Relaxed crystal structures

CdAl3Sb3Te (Pmm2), relaxed in r2SCAN:
{"group": "Pmm2", "cell": {"a": 4.4, "b": 8.879, "c": 6.289}, "sites": [["Cd", "1a", 0, 0, 0], ["Te", "1c", 0.5, 0, 0.2946], ["Al", "2h", 0.5, 0.262, 0.5171], ["Sb", "2g", 0, 0.2591, 0.755], ["Al", "1b", 0, 0.5, 0.0034], ["Sb", "1d", 0.5, 0.5, 0.2492]]}

Be3CdPo4 (I-42m), relaxed in r2SCAN:
{"group": "I-42m", "cell": {"a": 6.11, "c": 12.088}, "sites": [["Cd", "2a", 0, 0, 0], ["Be", "2b", 0, 0, 0.5], ["Be", "4d", 0, 0.5, 0.25], ["Po", "8i", 0.2732, 0.2732, 0.1343]]}

Cd15SnTe16 (I-43m), relaxed in r2SCAN:
{"group": "I-43m", "cell": {"a": 13.195}, "sites": [["Sn", "2a", 0, 0, 0], ["Cd", "6b", 0, 0.5, 0.5], ["Cd", "24g", 0.2532, 0.2532, 0], ["Te", "8c", 0.1342, 0.1342, 0.1342], ["Te", "24g", 0.3766, 0.3766, 0.1259]]}

Li2Cd29Sn2Te32 (P-4m2), relaxed in r2SCAN:
{"group": "P-4m2", "cell": {"a": 18.66, "c": 6.598}, "sites": [["Li", "1a", 0, 0, 0], ["Li", "1d", 0, 0, 0.5], ["Sn", "2g", 0, 0.5, -0.0027], ["Cd", "1b", 0.5, 0.5, 0], ["Cd", "4h", 0.2505, 0.2505, 0], ["Cd", "4j", 0.2463, 0, 0.0026], ["Cd", "4k", 0.2531, 0.5, -0.0006], ["Cd", "4i", 0.1255, 0.1255, 0.5], ["Cd", "4i", 0.3753, 0.3753, 0.5], ["Cd", "8l", 0.1282, 0.3713, 0.4979], ["Te", "4j", 0.1205, 0, 0.2501], ["Te", "4j", 0.3651, 0, 0.2702], ["Te", "4k", 0.1338, 0.5, 0.2674], ["Te", "4k", 0.3765, 0.5, 0.2512], ["Te", "8l", 0.1254, 0.2485, 0.2442], ["Te", "8l", 0.3748, 0.2513, 0.2481]]}

CdSiAs2 (I-42d), relaxed in SCAN:
{"group": "I-42d", "cell": {"a": 5.891, "c": 10.943}, "sites": [["Cd", "4a", 0, 0, 0], ["Si", "4b", 0, 0, 0.5], ["As", "8d", 0.2893, 0.25, 0.125]]}

HgCdBe2Te4 (I-4), relaxed in r2SCAN:
{"group": "I-4", "cell": {"a": 6.164, "c": 11.859}, "sites": [["Cd", "2a", 0, 0, 0], ["Hg", "2c", 0, 0.5, 0.25], ["Be", "2b", 0, 0, 0.5], ["Be", "2d", 0, 0.5, 0.75], ["Te", "8g", 0.3012, 0.249, 0.1245]]}

Be4CdPo5 (I-4), relaxed in SCAN:
{"group": "I-4", "cell": {"a": 9.468, "c": 6.016}, "sites": [["Cd", "2a", 0, 0, 0], ["Be", "8g", 0.1936, 0.4003, 0.0016], ["Po", "8g", 0.1103, 0.2168, 0.2794], ["Po", "2d", 0, 0.5, 0.75]]}

Be4CdPo4Te (I-4), relaxed in r2SCAN:
{"group": "I-4", "cell": {"a": 9.453, "c": 6.019}, "sites": [["Cd", "2a", 0, 0, 0], ["Be", "8g", 0.1888, 0.4029, 0.9941], ["Po", "8g", 0.1114, 0.219, 0.2801], ["Te", "2d", 0, 0.5, 0.75]]}
